Relaxed structures from a DFT study of Mo(NMe2)4 adsorbed on bare RuO2(110)

They can include metastable forms and reference structures, such as a clean host or a free molecule. Learned potentials proposed many of the starting structures, and made any amorphous part.

A slab (C8H24MoN4O72Ru36, net moment 8.8 μB), relaxed in r2SCAN+rVV10 with the first 36 atoms held:
145
Lattice="11.253 0 0 -4.1649 10.4539 0 0 0 33" pbc="T T F"
O 0 0 5
O 8.683 1.742 5
O 6.114 3.484 5
O 3.544 5.227 5
O 0.975 6.969 5
O -1.594 8.711 5
O 2.367 0.725 6.229
Ru 4.341 0.871 6.229
Ru 9.967 0.871 6.229
O 6.316 1.017 6.229
O -0.202 2.467 6.229
Ru 1.772 2.613 6.229
Ru 7.398 2.613 6.229
O 3.747 2.759 6.229
O 8.481 4.21 6.229
Ru -0.797 4.356 6.229
Ru 4.829 4.356 6.229
O 1.177 4.501 6.229
O 5.911 5.952 6.229
Ru 2.26 6.098 6.229
Ru 7.886 6.098 6.229
O -1.392 6.244 6.229
O 3.342 7.694 6.229
Ru -0.31 7.84 6.229
Ru 5.316 7.84 6.229
O 7.29 7.986 6.229
O 0.773 9.436 6.229
Ru -2.879 9.582 6.229
Ru 2.747 9.582 6.229
O 4.721 9.728 6.229
O 0 0 7.457
O 8.683 1.742 7.457
O 6.114 3.484 7.457
O 3.544 5.227 7.457
O 0.975 6.969 7.457
O -1.594 8.711 7.457
O 4.341 0.867 8.102
O 1.772 2.613 8.101
O -0.797 4.358 8.102
O 7.886 6.101 8.103
O 5.316 7.84 8.101
O 2.746 9.578 8.103
Ru 5.627 -0.001 9.328
Ru 3.06 1.737 9.321
Ru 0.484 3.488 9.321
Ru -2.083 5.226 9.328
Ru 6.604 6.97 9.323
Ru 4.029 8.71 9.323
O 1.973 0.143 9.385
O 6.709 1.595 9.37
Ru 8.684 1.741 9.406
O -0.595 1.887 9.376
O 4.138 3.338 9.375
Ru 6.113 3.484 9.406
O 8.088 3.63 9.37
O 1.571 5.082 9.385
Ru 3.543 5.227 9.417
O 5.518 5.373 9.376
O -1.001 6.822 9.386
Ru 0.972 6.969 9.427
O 2.947 7.112 9.387
O 7.685 8.567 9.387
Ru -1.593 8.71 9.427
O 0.38 8.857 9.387
O 5.114 10.306 9.376
Ru -4.164 10.452 9.417
O 1.772 2.612 10.548
O 4.332 0.87 10.558
O -0.788 4.355 10.558
O 7.878 6.109 10.557
O 5.316 7.84 10.563
O 2.753 9.571 10.558
O 8.686 1.738 11.328
O 6.11 3.486 11.328
O 11.236 0.003 11.364
O 3.56 5.221 11.364
O 0.977 6.962 11.362
O -1.599 8.716 11.362
Ru 4.34 0.864 12.427
Ru 1.772 2.612 12.4
Ru -0.797 4.36 12.427
Ru 7.889 6.1 12.424
Ru 5.315 7.839 12.417
Ru 2.742 9.577 12.424
O 6.311 1.003 12.506
O 8.485 4.221 12.504
O -1.402 6.24 12.523
O 0.78 9.437 12.523
O 2.357 0.737 12.582
O -0.187 2.487 12.608
Ru 7.398 2.612 12.627
O 3.729 2.736 12.608
O 1.186 4.486 12.582
O 5.927 5.971 12.628
Ru 2.29 6.071 12.62
O 3.351 7.691 12.613
Ru -0.311 7.838 12.631
O 7.279 7.986 12.614
Ru -2.912 9.607 12.62
O 4.704 9.706 12.628
Ru 9.946 0.886 12.679
Ru 4.85 4.338 12.679
O 11.205 0.042 13.785
O 8.658 1.767 13.799
O 6.138 3.457 13.799
O 3.591 5.181 13.785
O 0.938 6.953 13.914
O -1.561 8.723 13.914
H 4.849 1.09 14.349
H -1.308 4.13 14.348
H 8.001 5.557 14.374
H 2.629 10.121 14.375
H 3.275 0.422 14.982
H 0.268 4.8 14.973
C 4.349 0.455 15.142
C -0.805 4.766 15.138
Mo -0.311 7.838 15.234
C 8.455 6.032 15.296
N -1.375 6.068 15.251
N 0.753 9.606 15.252
C 2.177 9.64 15.293
H 8.026 7.023 15.412
H 2.605 8.648 15.403
H 1.984 5.763 15.555
H -2.613 9.909 15.553
H 4.558 1.088 16.021
H -1.008 4.133 16.017
H 8.058 5.352 16.065
H 2.577 10.315 16.066
C 2.009 6.253 16.523
C -2.635 9.42 16.521
N 0.998 7.284 16.643
N -1.622 8.391 16.642
H 3.018 6.673 16.651
H 7.61 8.998 16.651
H 1.878 5.496 17.311
H -2.505 10.178 17.307
H -2.836 7.17 17.843
H 2.215 8.504 17.843
C -1.837 7.628 17.853
C 1.215 8.048 17.853
H -1.1 6.836 17.953
H 0.479 8.841 17.952
H 1.174 7.401 18.74
H -1.796 8.276 18.739

A slab (C8H24MoN4O72Ru36, net moment 8.8 μB), relaxed in r2SCAN+rVV10 with the first 36 atoms held:
145
Lattice="11.253 0 0 -4.1649 10.4539 0 0 0 33" pbc="T T F"
O 0 0 5
O 8.683 1.742 5
O 6.114 3.484 5
O 3.544 5.227 5
O 0.975 6.969 5
O -1.594 8.711 5
O 2.367 0.725 6.229
Ru 4.341 0.871 6.229
Ru 9.967 0.871 6.229
O 6.316 1.017 6.229
O -0.202 2.467 6.229
Ru 1.772 2.613 6.229
Ru 7.398 2.613 6.229
O 3.747 2.759 6.229
O 8.481 4.21 6.229
Ru -0.797 4.356 6.229
Ru 4.829 4.356 6.229
O 1.177 4.501 6.229
O 5.911 5.952 6.229
Ru 2.26 6.098 6.229
Ru 7.886 6.098 6.229
O -1.392 6.244 6.229
O 3.342 7.694 6.229
Ru -0.31 7.84 6.229
Ru 5.316 7.84 6.229
O 7.29 7.986 6.229
O 0.773 9.436 6.229
Ru -2.879 9.582 6.229
Ru 2.747 9.582 6.229
O 4.721 9.728 6.229
O 0 0 7.457
O 8.683 1.742 7.457
O 6.114 3.484 7.457
O 3.544 5.227 7.457
O 0.975 6.969 7.457
O -1.594 8.711 7.457
O 4.337 0.867 8.102
O 1.77 2.61 8.101
O -0.796 4.355 8.102
O 7.887 6.096 8.102
O 5.314 7.837 8.101
O 2.742 9.578 8.102
Ru 3.057 1.738 9.324
Ru 0.485 3.485 9.323
Ru 9.169 5.223 9.328
Ru 6.606 6.966 9.32
Ru 4.025 8.71 9.321
Ru 1.46 10.453 9.328
O 1.972 0.142 9.39
O 6.707 1.593 9.367
Ru 8.682 1.739 9.408
O -0.596 1.886 9.378
O 4.137 3.336 9.373
Ru 6.112 3.482 9.407
O 8.087 3.628 9.374
O 1.569 5.081 9.384
Ru 3.542 5.224 9.417
O 5.517 5.371 9.38
O -1.002 6.82 9.384
Ru 0.971 6.968 9.426
O 2.946 7.111 9.389
O 7.684 8.566 9.381
Ru -1.595 8.707 9.426
O 0.378 8.856 9.389
O 5.113 10.305 9.371
Ru 7.087 10.451 9.416
O 5.321 7.842 10.546
O 4.331 0.874 10.56
O 1.77 2.613 10.56
O -0.787 4.35 10.559
O 7.881 6.104 10.56
O 2.756 9.587 10.559
O 8.677 1.727 11.331
O 6.106 3.469 11.33
O 11.231 0.004 11.363
O 3.547 5.198 11.363
O 0.975 6.96 11.36
O -1.611 8.702 11.359
Ru 4.333 0.857 12.429
Ru 1.765 2.609 12.414
Ru -0.8 4.352 12.426
Ru 7.89 6.092 12.429
Ru 5.318 7.829 12.396
Ru 2.735 9.561 12.427
O 8.486 4.208 12.505
O -1.393 6.227 12.532
O 3.363 7.67 12.54
O 0.765 9.437 12.5
O 2.354 0.73 12.596
O 6.306 0.985 12.551
O -0.195 2.482 12.625
Ru 7.394 2.602 12.635
O 3.724 2.732 12.624
O 1.175 4.488 12.624
O 5.925 5.964 12.608
Ru 2.291 6.072 12.616
Ru -0.315 7.838 12.628
O 7.274 7.981 12.59
Ru -2.922 9.597 12.616
O 4.7 9.691 12.629
Ru 9.939 0.875 12.683
Ru 4.846 4.332 12.678
O 11.195 0.026 13.786
O 8.653 1.754 13.807
O 6.14 3.462 13.803
O 3.6 5.196 13.781
O 0.989 7.044 13.911
O -1.606 8.675 13.906
H 4.83 1.066 14.34
H 2.636 8.895 14.327
H -1.309 4.274 14.388
H 7.916 5.532 14.36
H 6.879 0.136 15.003
H 7.92 7.228 15.02
C 2.285 9.592 15.138
H 3.357 0.391 15.159
C 4.443 0.433 15.194
C 8.311 6.225 15.165
Mo -0.304 7.88 15.229
N 0.859 9.585 15.232
C -0.999 4.884 15.292
N -1.521 6.208 15.261
H 0.086 4.873 15.354
H 2.587 6.772 15.544
H -3.125 9.157 15.556
H 4.759 1.08 16.027
H 7.814 5.772 16.04
H 2.77 9.131 16.01
H -1.432 4.259 16.089
H 2.073 5.277 16.314
C 2.102 6.371 16.427
C -2.692 9.357 16.531
N 0.773 6.923 16.617
N -1.338 8.854 16.642
H -2.717 10.446 16.681
H 2.723 6.583 17.308
H -3.335 8.913 17.306
H 3.462 0.019 17.817
H 0.177 5.311 17.822
C 0.196 6.41 17.842
C -0.713 9.374 17.839
H 0.312 9.025 17.93
H -0.823 6.765 17.973
H 0.798 6.7 18.713
H -1.276 9.082 18.736

A slab (C8H24MoN4O72Ru36, net moment 9.3 μB), relaxed in r2SCAN+rVV10 with the first 36 atoms held:
145
Lattice="11.253 0 0 -4.1649 10.4539 0 0 0 33" pbc="T T F"
O 0 0 5
O 8.683 1.742 5
O 6.114 3.484 5
O 3.544 5.227 5
O 0.975 6.969 5
O -1.594 8.711 5
O 2.367 0.725 6.229
Ru 4.341 0.871 6.229
Ru 9.967 0.871 6.229
O 6.316 1.017 6.229
O -0.202 2.467 6.229
Ru 1.772 2.613 6.229
Ru 7.398 2.613 6.229
O 3.747 2.759 6.229
O 8.481 4.21 6.229
Ru -0.797 4.356 6.229
Ru 4.829 4.356 6.229
O 1.177 4.501 6.229
O 5.911 5.952 6.229
Ru 2.26 6.098 6.229
Ru 7.886 6.098 6.229
O -1.392 6.244 6.229
O 3.342 7.694 6.229
Ru -0.31 7.84 6.229
Ru 5.316 7.84 6.229
O 7.29 7.986 6.229
O 0.773 9.436 6.229
Ru -2.879 9.582 6.229
Ru 2.747 9.582 6.229
O 4.721 9.728 6.229
O 0 0 7.457
O 8.683 1.742 7.457
O 6.114 3.484 7.457
O 3.544 5.227 7.457
O 0.975 6.969 7.457
O -1.594 8.711 7.457
O 4.347 0.861 8.104
O 1.769 2.604 8.098
O -0.803 4.35 8.1
O 7.881 6.095 8.098
O 5.309 7.844 8.103
O 2.743 9.58 8.11
Ru 3.059 1.734 9.311
Ru 0.483 3.481 9.324
Ru 9.168 5.222 9.324
Ru 6.597 6.971 9.312
O 1.969 0.14 9.386
O 6.709 1.592 9.392
Ru 8.681 1.738 9.422
O -0.598 1.884 9.389
O 4.137 3.335 9.368
Ru 6.111 3.479 9.418
O 8.083 3.627 9.391
O 1.569 5.073 9.363
Ru 3.543 5.223 9.406
O 5.517 5.37 9.38
O -1.003 6.819 9.373
Ru 0.973 6.962 9.402
O 2.946 7.114 9.38
O 7.683 8.564 9.375
Ru -1.598 8.709 9.408
Ru 4.01 8.721 9.35
O 0.382 8.85 9.39
O 5.106 10.307 9.388
Ru 1.479 10.437 9.353
Ru 7.081 10.45 9.421
O 1.777 2.608 10.545
O 5.316 7.852 10.548
O 4.348 0.869 10.552
O -0.8 4.357 10.555
O 7.883 6.103 10.555
O 2.755 9.594 10.638
O 3.539 5.21 11.334
O 0.975 6.938 11.322
O 8.667 1.735 11.354
O 6.076 3.479 11.366
O -1.595 8.69 11.352
O 7.078 10.419 11.355
Ru 4.342 0.86 12.4
Ru 1.774 2.597 12.395
Ru -0.81 4.347 12.416
Ru 7.871 6.098 12.407
Ru 5.311 7.838 12.391
O -0.185 2.475 12.486
O 8.463 4.224 12.548
O 3.369 7.685 12.542
O 2.373 0.712 12.598
Ru 9.972 0.876 12.604
O 6.29 1.02 12.639
Ru 7.36 2.64 12.605
O 1.163 4.464 12.562
O 5.907 5.977 12.625
Ru 2.259 6.081 12.627
O -1.422 6.214 12.609
Ru -0.29 7.813 12.65
O 7.279 7.976 12.633
Ru -2.838 9.541 12.598
O 0.768 9.452 12.551
Ru 2.749 9.574 12.625
O 3.727 2.725 12.656
Ru 4.801 4.361 12.695
O 4.726 9.7 12.651
O 6.073 3.54 13.798
O 3.505 5.226 13.82
O 0.985 6.933 13.792
O -1.531 8.658 13.773
O 11.231 0.032 13.929
O 8.778 1.845 13.902
H -0.395 4.757 14.454
N 2.634 9.38 14.517
H 1.619 3.707 14.832
H 5.429 0.443 14.942
H 9.282 3.953 14.912
H 4.533 8.603 14.927
H 3.217 7.423 15
Mo 10.181 1.113 15.107
H 0.617 9.245 15.068
C -0.928 4.098 15.185
C 3.485 8.462 15.228
C 1.5 9.872 15.255
N -0.233 2.844 15.351
H 7.46 2.401 15.528
H -3.368 9.042 15.484
H 1.721 2.092 15.586
C 1.188 3.042 15.595
H -2.067 10.088 16.017
H -0.881 4.705 16.1
H 3.413 8.61 16.306
C -3.063 9.706 16.288
H 1.703 9.873 16.329
N 0.154 0.334 16.48
N 8.732 0.98 16.464
C 7.639 1.946 16.498
H 1.36 3.54 16.559
H 6.71 1.466 16.823
H 7.863 2.741 17.224
H -2.954 9.129 17.215
H 5.264 9.816 17.617
C 8.686 0.156 17.654
C 0.325 0.926 17.792
H 3.53 10.152 17.756
H 1.365 1.255 17.917
H -0.329 1.786 17.922
H 0.125 0.202 18.592
H 8.845 0.755 18.562

A slab (C8H24MoN4O72Ru36, net moment 9.2 μB), relaxed in r2SCAN+rVV10 with the first 36 atoms held:
145
Lattice="11.253 0 0 -4.1649 10.4539 0 0 0 33" pbc="T T F"
O 0 0 5
O 8.683 1.742 5
O 6.114 3.484 5
O 3.544 5.227 5
O 0.975 6.969 5
O -1.594 8.711 5
O 2.367 0.725 6.229
Ru 4.341 0.871 6.229
Ru 9.967 0.871 6.229
O 6.316 1.017 6.229
O -0.202 2.467 6.229
Ru 1.772 2.613 6.229
Ru 7.398 2.613 6.229
O 3.747 2.759 6.229
O 8.481 4.21 6.229
Ru -0.797 4.356 6.229
Ru 4.829 4.356 6.229
O 1.177 4.501 6.229
O 5.911 5.952 6.229
Ru 2.26 6.098 6.229
Ru 7.886 6.098 6.229
O -1.392 6.244 6.229
O 3.342 7.694 6.229
Ru -0.31 7.84 6.229
Ru 5.316 7.84 6.229
O 7.29 7.986 6.229
O 0.773 9.436 6.229
Ru -2.879 9.582 6.229
Ru 2.747 9.582 6.229
O 4.721 9.728 6.229
O 0 0 7.457
O 8.683 1.742 7.457
O 6.114 3.484 7.457
O 3.544 5.227 7.457
O 0.975 6.969 7.457
O -1.594 8.711 7.457
O 4.325 0.871 8.106
O 1.77 2.608 8.107
O -0.799 4.36 8.113
O 7.889 6.093 8.115
O 5.329 7.831 8.1
O 2.742 9.582 8.093
Ru 0.499 3.465 9.346
Ru 4.033 8.716 9.304
Ru 1.455 10.451 9.32
O 1.968 0.148 9.388
O 6.704 1.594 9.368
Ru 8.68 1.745 9.405
Ru 3.04 1.755 9.354
O -0.596 1.883 9.385
O 4.136 3.339 9.376
Ru 6.113 3.482 9.408
O 8.084 3.634 9.384
O 1.571 5.073 9.376
Ru 3.542 5.227 9.405
Ru 9.157 5.238 9.358
O 5.52 5.37 9.379
O -1.001 6.823 9.386
Ru 6.621 6.949 9.354
Ru 0.975 6.965 9.405
O 2.952 7.117 9.37
O 7.686 8.559 9.384
Ru -1.598 8.711 9.402
O 0.379 8.854 9.386
O 5.108 10.312 9.367
Ru 7.084 10.449 9.4
O -0.791 4.351 10.545
O 5.331 7.858 10.529
O 4.34 0.876 10.558
O 1.783 2.622 10.643
O 2.756 9.591 10.552
O 7.874 6.09 10.654
O 11.231 0 11.322
O 8.662 1.764 11.345
O 6.111 3.469 11.333
O 3.537 5.222 11.329
O 1.005 6.944 11.345
O -1.597 8.713 11.33
Ru 4.399 0.896 12.406
Ru -0.781 4.375 12.388
Ru 5.311 7.845 12.37
Ru 2.782 9.594 12.404
O 5.892 5.987 12.473
O -1.325 6.259 12.507
Ru -2.909 9.536 12.523
O 0.822 9.461 12.531
Ru 9.947 0.931 12.575
O 6.332 1.012 12.625
O -0.215 2.51 12.551
Ru 1.774 2.607 12.597
O 3.754 2.743 12.634
Ru 4.837 4.364 12.608
O 3.369 7.723 12.604
Ru -0.236 7.851 12.559
O 4.748 9.728 12.649
O 2.444 0.702 12.749
Ru 7.41 2.645 12.687
O 8.546 4.234 12.655
O 1.174 4.48 12.701
Ru 2.284 6.098 12.684
Ru 7.917 6.125 12.688
O 7.222 7.995 12.651
O 0.106 0.162 13.805
O 8.656 1.781 13.805
O 6.104 3.489 13.796
O 3.607 5.288 13.787
O 1.055 6.995 13.793
O -1.539 8.841 13.937
C 7.217 5.988 14.653
N 8.511 6.444 14.7
H -2.553 7.452 14.724
Mo -2.355 10.425 14.719
N 1.7 2.193 14.764
H 6.429 6.718 14.813
H 0.549 9.235 14.845
H -0.427 2.192 14.944
H -0.709 5.971 14.904
H 9.395 4.586 15.038
H 7.035 4.974 14.989
H 3.767 2.575 15.108
H 2.733 3.995 15.116
H 0.378 3.741 15.274
C -1.676 5.634 15.284
C 0.451 2.652 15.391
C 2.789 2.946 15.412
H 5.467 0.204 15.608
H 5.944 10.41 15.579
C 0.538 9.873 15.721
N 3.395 0.016 15.933
H 5.923 8.726 16.136
N -3.429 9.648 16.18
C 6.373 9.716 16.295
H -1.696 5.746 16.372
H 0.462 2.438 16.469
H 2.699 2.895 16.499
H 0.825 9.27 16.593
H -1.845 8.582 17.069
H 7.809 7.822 17.209
C -2.904 8.778 17.221
C 3.353 0.619 17.251
H 6.104 10.032 17.312
H 4.104 1.411 17.351
H 2.37 1.035 17.468
H -0.579 10.314 18.009
H -3.051 9.213 18.218

The free adsorbate (C8H24MoN4), relaxed in r2SCAN+rVV10:
37
C8H24MoN4
Mo 0 0.001 -0.001
C 1.337 1.257 -2.356
N 0.573 1.465 -1.137
C 0.651 2.845 -0.691
H 2.394 1.537 -2.233
H 0.934 1.863 -3.18
H 1.291 0.208 -2.653
H 1.69 3.168 -0.528
H 0.101 2.968 0.244
H 0.213 3.524 -1.436
C -0.654 -2.845 -0.677
N -0.585 -1.466 -1.127
C -1.363 -1.263 -2.337
H -0.094 -2.965 0.252
H -0.221 -3.524 -1.425
H -1.69 -3.171 -0.503
H -2.418 -1.545 -2.203
H -1.322 -0.215 -2.638
H -0.968 -1.87 -3.164
C -2.542 1.436 0.697
N -1.471 0.558 1.136
C -1.83 -0.147 2.356
H -2.741 2.216 1.445
H -2.264 1.926 -0.238
H -3.484 0.891 0.537
H -1.998 0.558 3.182
H -1.025 -0.824 2.648
H -2.752 -0.735 2.238
C 2.547 -1.431 0.668
N 1.482 -0.553 1.121
C 1.853 0.148 2.339
H 2.259 -1.92 -0.263
H 2.756 -2.211 1.414
H 3.488 -0.886 0.498
H 1.052 0.825 2.64
H 2.774 0.736 2.213
H 2.029 -0.559 3.162

A slab (C8H24MoN4O72Ru36, net moment 4.6 μB), relaxed in rev-vdW-DF2 with the first 36 atoms held:
145
Lattice="11.316 0 0 -4.1882 10.5124 0 0 0 33.1848" pbc="T T F"
O 0 0 5.028
O 8.732 1.752 5.028
O 6.148 3.503 5.028
O 3.564 5.256 5.028
O 0.981 7.008 5.028
O -1.603 8.76 5.028
O 2.38 0.729 6.264
Ru 4.365 0.876 6.264
Ru 10.023 0.876 6.264
O 6.351 1.023 6.264
O -0.203 2.481 6.264
Ru 1.782 2.628 6.264
Ru 7.439 2.628 6.264
O 3.768 2.775 6.264
O 8.528 4.234 6.264
Ru -0.802 4.38 6.264
Ru 4.856 4.38 6.264
O 1.184 4.526 6.264
O 5.944 5.985 6.264
Ru 2.273 6.132 6.264
Ru 7.93 6.132 6.264
O -1.4 6.279 6.264
O 3.361 7.737 6.264
Ru -0.312 7.884 6.264
Ru 5.346 7.884 6.264
O 7.331 8.031 6.264
O 0.777 9.489 6.264
Ru -2.895 9.636 6.264
Ru 2.762 9.636 6.264
O 4.747 9.783 6.264
O 0 0 7.499
O 8.732 1.752 7.499
O 6.148 3.503 7.499
O 3.564 5.256 7.499
O 0.981 7.008 7.499
O -1.603 8.76 7.499
O 4.367 0.873 8.157
O 1.782 2.627 8.156
O -0.803 4.381 8.157
O 7.93 6.134 8.158
O 5.346 7.884 8.157
O 2.762 9.634 8.158
Ru 5.66 0.001 9.372
O 1.982 0.136 9.432
O 6.752 1.612 9.424
Ru 3.077 1.748 9.367
Ru 8.734 1.75 9.449
O -0.601 1.889 9.427
O 4.164 3.366 9.427
Ru 0.487 3.507 9.367
Ru 6.146 3.505 9.449
O 8.128 3.643 9.425
O 1.582 5.119 9.432
Ru 9.22 5.254 9.372
O 5.542 5.397 9.427
O -1.003 6.867 9.434
Ru 6.64 7.008 9.371
O 2.956 7.147 9.435
O 7.735 8.62 9.434
Ru 4.052 8.759 9.371
O 0.379 8.9 9.435
O 5.15 10.37 9.426
Ru 3.561 5.258 9.46
Ru 0.976 7.008 9.464
Ru -1.601 8.758 9.464
Ru -4.185 10.509 9.46
O 4.356 0.872 10.594
O 1.782 2.627 10.584
O -0.792 4.383 10.594
O 7.924 6.142 10.594
O 5.346 7.883 10.597
O 2.767 9.625 10.594
O 8.749 1.737 11.375
O 6.13 3.516 11.375
O 3.57 5.256 11.413
O 0.989 6.995 11.412
O -1.614 8.77 11.412
O 7.121 10.509 11.413
Ru 4.369 0.87 12.49
O 6.351 1.018 12.526
Ru 1.782 2.627 12.461
O 8.528 4.235 12.525
Ru -0.806 4.383 12.489
Ru 7.937 6.129 12.489
Ru 5.345 7.883 12.478
Ru 2.754 9.636 12.489
O 2.381 0.751 12.616
O -0.182 2.503 12.62
O 3.745 2.75 12.621
O 1.182 4.502 12.617
O 5.96 6.011 12.636
O -1.412 6.269 12.571
O 3.376 7.748 12.638
O 7.314 8.017 12.638
O 0.786 9.496 12.571
O 4.73 9.755 12.636
Ru 10.003 0.889 12.703
Ru 7.439 2.627 12.653
Ru 4.876 4.364 12.703
Ru 2.296 6.111 12.678
Ru -0.313 7.883 12.688
Ru -2.921 9.654 12.678
O 11.297 0.021 13.791
O 8.722 1.768 13.819
O 6.158 3.485 13.818
O 3.582 5.232 13.791
O 0.954 7.003 13.971
O -1.58 8.762 13.971
H 4.849 1.093 14.371
H -1.286 4.158 14.37
H 8.039 5.63 14.397
H 2.65 10.132 14.398
H 3.292 0.438 15.102
H 0.269 4.813 15.105
C 4.38 0.462 15.21
C -0.819 4.79 15.21
N -1.387 6.093 15.316
Mo -0.313 7.882 15.287
N 0.76 9.671 15.317
C 8.506 6.064 15.354
C 2.182 9.7 15.356
H 8.074 7.058 15.509
H 2.615 8.707 15.514
H 1.981 5.785 15.632
H -2.607 9.978 15.636
H 4.647 1.122 16.064
H -1.088 4.13 16.063
H 8.095 5.34 16.088
H 2.593 10.426 16.088
C 2.01 6.291 16.601
C -2.636 9.472 16.604
H 3.03 6.711 16.721
N 1 7.328 16.714
N -1.626 8.433 16.715
H 7.661 9.053 16.725
H 1.881 5.537 17.405
H -2.505 10.224 17.409
H -2.852 7.219 17.932
C -1.838 7.665 17.93
C 1.21 8.093 17.93
H 2.224 8.54 17.934
H -1.107 6.854 18.017
H 0.479 8.903 18.02
H 1.149 7.444 18.825
H -1.776 8.312 18.826

A slab (C8H24MoN4O72Ru36, net moment 6.7 μB), relaxed in vdW-DF2 with the first 36 atoms held:
145
Lattice="11.6063 0 0 -4.2956 10.7821 0 0 0 34.0362" pbc="T T F"
O 0 0 5.157
O 8.956 1.797 5.157
O 6.306 3.593 5.157
O 3.655 5.391 5.157
O 1.006 7.188 5.157
O -1.644 8.985 5.157
O 2.441 0.748 6.425
Ru 4.477 0.898 6.425
Ru 10.28 0.898 6.425
O 6.514 1.049 6.425
O -0.208 2.545 6.425
Ru 1.828 2.695 6.425
Ru 7.63 2.695 6.425
O 3.865 2.846 6.425
O 8.747 4.342 6.425
Ru -0.822 4.493 6.425
Ru 4.981 4.493 6.425
O 1.214 4.642 6.425
O 6.097 6.139 6.425
Ru 2.331 6.29 6.425
Ru 8.134 6.29 6.425
O -1.436 6.44 6.425
O 3.447 7.936 6.425
Ru -0.32 8.086 6.425
Ru 5.483 8.086 6.425
O 7.519 8.237 6.425
O 0.797 9.732 6.425
Ru -2.969 9.883 6.425
Ru 2.833 9.883 6.425
O 4.869 10.034 6.425
O 0 0 7.691
O 8.956 1.797 7.691
O 6.306 3.593 7.691
O 3.655 5.391 7.691
O 1.006 7.188 7.691
O -1.644 8.985 7.691
O 4.478 0.896 8.365
O 1.828 2.695 8.366
O -0.822 4.494 8.365
O 8.133 6.292 8.366
O 5.483 8.086 8.367
O 2.834 9.881 8.366
Ru 5.805 0 9.614
Ru 3.156 1.794 9.612
Ru 0.501 3.597 9.612
Ru 9.457 5.39 9.614
Ru 6.811 7.188 9.616
Ru 4.156 8.984 9.616
O 2.036 0.143 9.677
O 6.923 1.651 9.667
Ru 8.959 1.795 9.695
O -0.614 1.941 9.67
O 4.271 3.449 9.67
Ru 6.304 3.595 9.695
O 8.339 3.74 9.667
O 1.621 5.247 9.677
Ru 3.653 5.393 9.702
O 5.687 5.539 9.671
O -1.029 7.042 9.683
Ru 1.003 7.188 9.715
O 3.035 7.334 9.68
O 7.932 8.838 9.68
Ru -1.642 8.984 9.715
O 0.39 9.131 9.682
O 5.28 10.634 9.671
Ru -4.292 10.779 9.702
O 4.47 0.897 10.87
O 1.828 2.695 10.869
O -0.814 4.494 10.871
O 8.129 6.299 10.873
O 5.484 8.086 10.88
O 2.838 9.874 10.873
O 8.966 1.789 11.669
O 6.297 3.602 11.669
O 3.663 5.392 11.702
O 1.012 7.179 11.713
O -1.65 8.994 11.714
O 7.306 10.781 11.702
Ru 4.48 0.897 12.801
Ru 1.829 2.695 12.788
Ru -0.823 4.494 12.801
Ru 8.138 6.289 12.807
Ru 5.484 8.086 12.801
Ru 2.83 9.884 12.806
O 6.51 1.04 12.881
O 8.753 4.351 12.882
O -1.447 6.428 12.914
O 0.808 9.745 12.914
O 2.443 0.765 12.956
Ru 10.271 0.906 13.046
O -0.184 2.568 12.963
Ru 7.632 2.695 12.994
O 3.841 2.822 12.963
Ru 4.993 4.484 13.047
O 1.214 4.626 12.955
O 6.114 6.169 12.978
Ru 2.36 6.267 13.012
O 3.459 7.944 12.972
Ru -0.319 8.086 13.029
O 7.509 8.229 12.972
Ru -2.998 9.906 13.013
O 4.854 10.004 12.977
O 11.584 0.025 14.167
O 8.949 1.807 14.165
O 6.315 3.584 14.165
O 3.68 5.366 14.167
O 0.959 7.199 14.369
O -1.595 8.973 14.371
H 4.845 1.021 14.819
H -1.191 4.367 14.819
H 8.302 5.927 14.839
H 2.67 10.259 14.837
C 4.516 0.449 15.739
C -0.85 4.94 15.733
H 0.234 4.955 15.733
Mo -0.317 8.086 15.736
H 3.432 0.436 15.752
C 8.747 6.232 15.835
N -1.419 6.263 15.806
N 0.788 9.908 15.804
C 2.229 9.936 15.828
H 2.653 8.961 16.046
H 1.992 5.957 16.079
H 8.322 7.203 16.069
H -2.629 10.212 16.077
H 4.89 1.108 16.537
H -1.212 4.28 16.537
H 8.344 5.46 16.506
H 2.636 10.696 16.51
C -2.669 9.735 17.049
C 2.031 6.433 17.051
H 3.045 6.838 17.183
N 1.021 7.498 17.184
N -1.654 8.676 17.185
H -3.682 9.324 17.175
H 1.883 5.671 17.832
H -2.53 10.497 17.831
C -1.878 7.935 18.436
C 1.253 8.245 18.431
H 2.273 8.655 18.447
H -1.175 7.114 18.536
H -2.896 7.522 18.458
H 0.553 9.07 18.529
H 1.16 7.585 19.304
H -1.784 8.6 19.306
